Relaxed structures from a DFT study of an N vacancy near the interface of Si3N4 on Si(111)

They can include metastable forms and reference structures, such as a clean host or a free molecule. Learned potentials proposed many of the starting structures, and made any amorphous part.

A periodic cell (H50N165Si344, charge +1), relaxed in HSE06:
559
Lattice="11.5491 13.3358 0 -11.5491 13.3358 0 -0.9832 0.6514 26.3475" pbc="T T T"
Si -4.044 19.793 0.443
Si 1.636 3.369 0.505
Si -4.059 6.506 0.458
Si -0.332 6.701 0.461
Si 1.65 16.686 0.496
Si -0.337 20.028 0.472
Si 3.683 6.957 0.572
Si 1.811 10.185 0.623
Si 3.681 20.334 0.585
Si -5.829 10.213 0.719
Si 5.71 10.185 0.73
Si -8.038 13.514 0.729
Si -0.28 13.602 0.656
Si 11.207 13.641 0.722
Si -6.21 16.942 0.719
Si 5.316 16.96 0.743
Si 1.778 23.554 0.65
Si 3.565 13.493 0.762
Si -2.126 3.378 0.904
Si -2.198 10.221 0.911
Si -2.095 16.664 0.871
Si -2.223 23.568 0.941
Si -4.037 13.501 1.117
Si 1.709 5.687 1.165
Si -0.192 9.006 1.249
Si 7.585 13.588 1.221
Si 1.719 19.024 1.152
Si -0.211 22.346 1.269
Si -4.044 8.847 1.391
Si 7.504 8.82 1.385
Si 3.702 9.116 1.478
Si -7.856 9.153 1.48
Si -9.959 12.422 1.49
Si -6.063 12.408 1.545
Si 1.629 12.388 1.472
Si 5.562 12.409 1.522
Si -8.014 15.709 1.543
Si -4.204 15.809 1.542
Si -2.143 18.95 1.545
Si -6.045 19.103 1.53
Si 5.494 19.127 1.533
Si -2.152 5.658 1.556
Si 3.538 15.699 1.564
Si 7.32 15.881 1.637
Si -0.192 2.401 1.712
Si -0.167 15.694 1.679
Si -2.082 12.414 1.763
Si 9.473 12.399 1.852
Si 1.72 19.028 3.647
Si 1.711 5.695 3.653
Si -0.192 9.018 3.705
Si -0.196 22.353 3.719
Si -4.074 8.981 3.79
Si 7.476 8.971 3.788
Si -7.893 9.082 3.832
Si 3.658 9.065 3.83
Si 1.662 12.399 3.85
Si -2.155 5.705 3.906
Si -9.898 12.41 3.863
Si -6.042 12.414 3.882
Si 5.535 12.419 3.87
Si -7.961 15.724 3.891
Si 3.591 15.721 3.91
Si -4.109 15.759 3.895
Si -2.153 19.022 3.895
Si -5.998 19.09 3.889
Si 5.551 19.102 3.895
Si -0.222 2.383 4.021
Si -2.091 12.392 4.05
Si -0.21 15.702 3.996
Si 7.437 15.79 3.967
Si 9.459 12.386 4.123
Si 1.719 7.906 4.537
Si 1.723 21.242 4.533
Si -0.193 4.632 4.642
Si 3.602 4.619 4.619
Si -2.118 7.945 4.6
Si 7.452 11.24 4.605
Si -7.957 11.293 4.624
Si -4.098 11.252 4.58
Si 3.612 11.289 4.602
Si -0.184 17.955 4.623
Si 3.609 17.958 4.625
Si -2.118 21.268 4.597
Si -4.091 4.653 4.732
Si -6.002 7.971 4.683
Si 5.55 7.959 4.681
Si -0.187 11.213 4.669
Si -9.85 14.604 4.739
Si -6.022 14.635 4.678
Si -2.184 14.638 4.729
Si 1.704 14.591 4.736
Si 5.53 14.633 4.698
Si -4.091 17.957 4.693
Si -0.179 24.545 4.701
Si 9.363 14.645 4.765
Si 1.707 7.909 6.931
Si 3.61 11.287 6.949
Si 1.712 21.244 6.93
Si -0.239 4.611 7.011
Si -2.152 7.938 6.97
Si -6.017 7.963 7.036
Si 5.53 7.957 7.033
Si -7.946 11.286 6.963
Si -4.119 11.282 6.957
Si -0.219 11.274 7.011
Si 7.427 11.276 6.977
Si -6.016 14.632 7.034
Si -7.945 17.936 7.01
Si -0.232 17.942 6.998
Si 3.609 17.94 7.016
Si -4.086 17.951 7.039
Si -2.15 21.269 6.967
Si -0.212 24.607 7.036
Si -4.085 4.631 7.072
Si -9.857 14.615 7.085
Si -2.193 14.621 7.08
Si 1.694 14.611 7.083
Si 5.533 14.631 7.052
Si 9.355 14.624 7.109
Si 1.706 10.149 7.705
Si -2.182 10.175 7.694
Si -0.216 20.159 7.75
Si -2.179 23.507 7.702
Si 1.709 23.478 7.724
Si 1.669 3.515 7.848
Si -0.221 6.826 7.757
Si 3.619 6.806 7.8
Si -4.092 6.853 7.802
Si -6.034 10.195 7.795
Si 5.511 10.19 7.8
Si -11.793 13.518 7.846
Si -7.921 13.484 7.792
Si -4.127 13.493 7.847
Si -0.246 13.516 7.83
Si 3.629 13.481 7.794
Si -2.168 16.837 7.848
Si -6 16.852 7.846
Si 1.674 16.851 7.844
Si 3.624 20.146 7.806
Si -4.091 20.176 7.781
Si -2.17 3.505 7.873
Si 7.421 13.49 7.866
Si 5.55 16.854 7.862
Si -2.198 10.177 10.019
Si 1.69 10.182 10.03
Si -2.194 23.517 10.026
Si 1.692 23.514 10.046
Si -0.233 6.812 10.105
Si -7.918 13.47 10.127
Si 3.633 13.473 10.129
Si -4.121 20.165 10.131
Si -0.227 20.154 10.102
Si 1.641 3.52 10.228
Si -4.123 6.832 10.152
Si 3.629 6.777 10.172
Si -6.05 10.193 10.159
Si 5.495 10.191 10.163
Si -4.149 13.486 10.241
Si -11.802 13.556 10.217
Si -0.252 13.556 10.202
Si -5.979 16.85 10.234
Si -2.199 16.817 10.227
Si 1.648 16.861 10.224
Si 3.635 20.12 10.18
Si -2.203 3.477 10.252
Si 7.398 13.485 10.261
Si 5.57 16.851 10.252
Si -0.252 9.075 10.698
Si -0.252 22.414 10.715
Si -7.986 9.026 10.837
Si 3.557 9.02 10.822
Si -4.102 9.07 10.838
Si -7.938 15.702 10.825
Si 3.611 15.703 10.838
Si -4.098 22.404 10.824
Si -2.188 5.734 10.889
Si -9.856 12.397 10.875
Si -2.176 12.369 10.856
Si 1.695 12.4 10.867
Si 9.374 12.372 10.878
Si -2.183 19.074 10.871
Si 1.68 5.753 11.015
Si 1.686 19.095 11.016
Si -0.282 2.444 11.135
Si -6.075 12.367 11.103
Si 5.47 12.366 11.114
Si -4.101 15.687 11.143
Si -0.279 15.784 11.111
Si -5.984 19.06 11.102
Si 5.562 19.062 11.124
Si 7.441 15.684 11.171
Si -0.304 9.076 12.985
Si -0.303 22.431 13.005
Si 3.45 9.029 13.131
Si -7.96 15.706 13.12
Si 3.582 15.71 13.138
Si -4.163 22.424 13.14
Si 3.455 22.385 13.15
Si -2.195 5.786 13.214
Si -4.17 9.081 13.156
Si -2.192 12.343 13.174
Si 9.35 12.352 13.201
Si -9.905 12.461 13.212
Si 1.653 12.463 13.205
Si -2.189 19.14 13.194
Si 1.751 5.792 13.407
Si 1.764 19.152 13.409
Si -6.168 12.326 13.54
Si -0.326 2.555 13.584
Si 5.373 12.324 13.553
Si -4.093 15.644 13.618
Si -0.319 15.91 13.551
Si -5.93 19.069 13.552
Si 5.611 19.073 13.582
Si 7.436 15.637 13.655
Si -0.223 11.256 13.85
Si -2.204 8.032 13.868
Si -2.202 21.381 13.873
Si -0.235 24.608 13.895
Si -6.136 8.098 14.004
Si 5.426 8.091 13.967
Si -4.118 11.252 14.002
Si 7.425 11.253 14.011
Si -9.893 14.711 14.032
Si 1.646 14.72 14.034
Si 1.496 8.051 14.059
Si 3.362 11.108 14.147
Si -7.895 17.837 14.071
Si 3.644 17.84 14.098
Si 1.501 21.413 14.078
Si -0.269 5.008 14.248
Si -8.191 11.131 14.163
Si -0.258 18.376 14.227
Si -2.045 14.399 14.261
Si 9.48 14.397 14.315
Si -6.239 14.564 14.312
Si -3.893 4.625 14.384
Si 5.275 14.559 14.352
Si -3.881 17.97 14.352
H -3.923 11.064 15.471
H 7.617 11.067 15.48
N -1.894 8.182 15.585
N -6.207 8.722 15.618
N 5.388 8.732 15.575
N 0.104 11.22 15.589
N -1.903 21.541 15.596
N 0.074 24.58 15.641
N -9.59 14.81 15.735
N 1.91 14.843 15.744
N -7.984 17.245 15.674
N 3.526 17.254 15.708
N 0.995 8.411 15.779
N 2.959 10.427 15.781
N -8.606 10.472 15.801
N -1.748 13.603 15.833
H -4.414 15.427 15.8
H 7.029 15.411 15.839
N 0.995 21.785 15.796
N -0.56 5.813 15.878
N 9.745 13.602 15.896
N -0.542 19.198 15.854
H -2.188 9.078 15.96
N -6.768 14.594 16.035
N -3.372 18.043 16.043
H -2.203 22.44 15.959
N -3.397 4.675 16.082
H 6.182 8.466 16.149
N 4.725 14.591 16.078
H -5.439 8.422 16.212
Si -0.453 7.577 16.311
Si 1.276 10.093 16.282
Si -8.198 15.61 16.285
Si 3.301 15.621 16.322
Si -0.451 20.953 16.317
Si 1.271 23.465 16.316
H -10.046 14.179 16.395
H 1.47 14.183 16.39
Si 4.271 9.546 16.582
Si -7.305 9.591 16.613
Si -0.646 12.394 16.613
Si -1.784 18.314 16.714
Si -0.682 25.741 16.685
Si -1.8 4.933 16.757
N -4.352 15.515 16.812
H -0.197 16.499 16.796
H -0.233 3.11 16.894
N 7.131 15.486 16.85
N -1.118 16.765 17.113
N -1.158 3.384 17.193
N -4.539 12.998 17.233
Si -2.831 13.4 17.171
Si 8.649 13.391 17.228
Si -4.39 17.209 17.261
Si 7.119 17.184 17.295
Si -7.477 17.735 17.27
Si 4.027 17.755 17.297
H 3.407 12.229 17.395
N 6.934 12.981 17.351
Si 5.849 14.448 17.411
Si -5.632 14.471 17.353
H 3.21 7.578 17.453
H -3.394 7.834 17.518
H -8.109 12.443 17.544
N -5.859 17.9 17.492
N 5.645 17.871 17.541
H 3.194 20.981 17.524
H -3.397 21.229 17.541
N -1.933 11.92 17.632
H 2.039 5.378 17.653
N 3.651 8.451 17.731
N 5.167 10.543 17.657
N -6.389 10.588 17.661
N -10.988 13.074 17.736
N 0.579 13.079 17.668
H 2.022 18.816 17.656
N -1.982 25.257 17.693
N 3.609 21.87 17.788
N -8.268 16.241 17.856
N 3.198 16.271 17.907
N 2.965 5.533 18.035
N -0.738 8.129 18.032
N 0.92 10.403 17.973
Si -4.978 11.497 17.999
N 2.95 18.923 18.048
N 0.939 23.754 18.019
Si 6.503 11.503 18.129
N -0.741 21.507 18.051
N -2.016 5.787 18.237
H 0.183 13.854 18.193
N -2.009 19.159 18.2
H -11.342 13.874 18.254
Si -2.305 7.423 18.397
N 3.133 12.086 18.36
Si -1.841 16.013 18.444
Si -2.304 20.791 18.398
Si -1.908 2.655 18.529
N -3.737 10.346 18.482
N -8.393 12.19 18.483
N -2.18 14.35 18.464
N 9.236 14.341 18.531
N 7.748 10.355 18.558
Si 1.472 11.951 18.63
Si -10.059 11.957 18.696
N -3.344 16.903 18.673
N 8.136 16.893 18.709
H -1.478 5.4 19.003
Si 0.058 9.328 19.002
N 4.978 14.714 19.009
N -6.466 14.758 18.972
H -1.475 18.767 18.965
Si 0.034 22.705 19.043
Si 4.315 11.071 19.095
Si -2.342 11.193 19.093
Si 4.419 8.316 19.241
Si -7.148 11.205 19.16
Si -2.41 24.546 19.154
Si -7.15 8.443 19.29
N -5.465 8.133 19.363
N -5.692 12.074 19.435
H -4.335 14.334 19.448
Si -7.812 15.911 19.427
Si 3.747 15.935 19.445
N -5.442 21.388 19.355
Si -4.241 9.261 19.645
N 5.674 12.019 19.576
H 7.038 14.316 19.621
H 0.062 16.797 19.615
Si -4.272 22.558 19.683
H 0.02 3.28 19.789
Si 3.062 5.57 19.753
N -0.614 16.059 19.769
Si 3.048 18.994 19.76
N -0.749 2.629 19.883
Si -3.005 13.917 19.887
Si 8.397 13.919 19.94
N -3.114 7.793 19.981
N -1.225 10.148 19.964
H -9.676 14.668 20.024
N -3.101 21.121 20.003
N -1.282 23.507 20.006
N 3.687 7.114 20.146
Si -6.071 13.563 20.125
Si -3.873 4.172 20.192
N 4.09 9.737 20.186
N -7.471 9.874 20.249
Si 5.077 13.476 20.216
H 1.78 14.838 20.176
Si -3.797 17.502 20.166
N 3.68 20.534 20.159
N -5.007 5.445 20.306
N 1.169 9.026 20.304
N -3.012 12.272 20.293
N 8.39 12.266 20.34
N -7.503 17.504 20.276
N 3.969 17.555 20.318
N -4.958 18.736 20.288
N -10.116 12.004 20.424
N 1.473 12.059 20.363
N 1.122 22.387 20.372
Si -4.758 7.043 20.465
N -9.091 15.374 20.46
Si -4.725 20.328 20.477
N 1.537 6.101 20.592
N 2.578 15.282 20.623
N 1.539 19.51 20.624
Si 2.18 7.71 20.813
H -2.518 7.92 20.806
H -2.502 21.252 20.823
N -2.286 17.791 20.948
Si 2.191 21.119 20.854
N -2.382 4.421 20.983
N -4.386 9.931 21.184
N 7.085 9.87 21.229
N -7.238 12.823 21.205
N -2.605 14.971 21.173
Si -1.521 16.245 21.196
N -4.825 16.564 21.207
N 6.593 16.586 21.199
Si -6.073 17.747 21.225
Si 5.417 17.821 21.248
Si -1.656 2.853 21.312
Si 1.378 10.561 21.287
Si 2.987 12.556 21.327
N 8.746 14.943 21.252
Si 1.292 23.88 21.38
N -5.14 13.994 21.521
Si -8.871 12.58 21.599
N 5.913 14.09 21.644
Si -1.289 10.069 21.741
Si -3.802 11.499 21.698
Si 7.577 11.474 21.718
Si -1.407 23.446 21.779
Si 3.768 9.639 21.944
Si -7.807 9.778 22.012
Si -4.114 15.241 21.957
Si 7.192 15.221 21.971
N 0.966 3.855 22.082
Si 0.93 5.519 22.072
N -5.021 7.378 22.145
N 2.824 10.995 22.103
N 1.067 17.301 22.114
Si 0.959 18.975 22.122
Si -9.573 15.571 22.184
Si 2.156 15.934 22.18
N -4.983 20.629 22.167
N 2.698 8.336 22.339
N -8.892 11.016 22.351
N 2.728 21.738 22.37
Si -2.071 5.046 22.486
Si -4.994 9.002 22.515
N 0.192 10.468 22.473
Si -6.138 13.078 22.526
Si -2.008 18.367 22.48
N 0.058 23.851 22.514
N -0.683 6.048 22.614
N -2.413 11.09 22.553
N -9.14 13.829 22.644
N -0.66 19.413 22.647
Si -5.011 22.246 22.568
N -2.567 24.441 22.592
N -1.858 8.627 22.708
N 3.439 13.349 22.801
N -1.931 21.98 22.751
Si 5.211 13.232 22.923
N -6.297 18.288 22.893
N 5.211 18.401 22.909
N -6.484 9.644 23.036
N -4.981 11.922 22.985
N 6.312 11.915 22.955
N -1.56 3.417 23.124
N 5.017 9.494 23.058
N -1.426 16.694 23.059
N -11.031 15.141 23.226
N 0.895 15.112 23.168
N -3.398 5.574 23.312
H 2.787 5.598 23.327
N -8.23 16.088 23.305
N 3.474 16.098 23.314
N -3.355 18.819 23.309
H 2.871 19.133 23.277
N 1.869 6.015 23.424
Si -5.02 6.152 23.394
Si -5 19.375 23.393
Si 0.172 3.439 23.522
Si 0.273 16.728 23.5
N 1.919 19.442 23.46
Si -0.963 7.433 23.645
N -3.769 15.209 23.633
N 7.691 15.267 23.627
Si -2.616 9.84 23.733
Si -0.991 20.805 23.67
Si 2.07 7.663 23.805
Si 2.066 21.106 23.839
Si -2.7 23.193 23.782
Si -8.3 14.452 23.95
N -4.253 9.519 24.031
Si 5.862 10.628 24.046
N -6.636 13.877 23.964
Si -7.128 17.185 24.035
N 0.48 8.244 24.123
Si 0.204 9.969 24.137
Si -5.559 10.684 24.061
Si 3.407 14.488 24.076
Si 4.476 17.304 24.091
N 0.449 21.633 24.131
N -4.328 22.855 24.073
Si 0.126 23.353 24.17
N 5.075 14.073 24.424
Si -2.437 2.575 24.501
Si -5.228 14.797 24.544
Si -2.356 15.876 24.453
Si 6.419 15.062 24.757
N -1.371 10.14 24.861
H 2.013 11.268 24.931
H -9.669 11.391 24.919
Si 0.668 14.935 24.878
Si -11.011 14.954 24.902
N -5.942 16.269 24.893
N -1.448 23.489 24.898
Si -3.104 5.729 24.999
H 3.953 8.258 25.017
N 5.732 16.568 25.009
Si -3.072 19.009 24.996
N -1.786 6.891 25.129
H -7.615 8.39 25.057
N -4.708 19.712 25.147
N -1.785 20.208 25.139
N 0.558 3.426 25.2
N -4.739 6.448 25.156
N 3.057 7.82 25.196
N 1.134 10.869 25.232
H -6.624 12.24 25.197
N -1.138 14.695 25.232
N 0.634 16.731 25.165
H -5.242 16.924 25.232
H 6.439 17.265 25.221
N 3.036 21.29 25.225
N -1.254 1.396 25.321
H -1.452 11.069 25.253
H 4.97 12.242 25.282
N -9.404 14.281 25.349
H -8.035 18.972 25.344
N 1.054 24.254 25.257
H -1.531 24.406 25.315
N 5.028 11.226 25.381
N -6.424 11.258 25.391
N 2.218 14.276 25.36
N -7.575 18.075 25.417
H 3.042 18.704 25.403
N -2.869 4.028 25.485
N -2.787 17.302 25.456
N 3.821 18.065 25.452
H -3.961 13.196 25.569
H 7.822 13.564 25.647
H -3.382 11.242 25.819
N -4.495 14.015 25.821
H 8.126 11.302 25.863
N 7.34 14.389 25.991
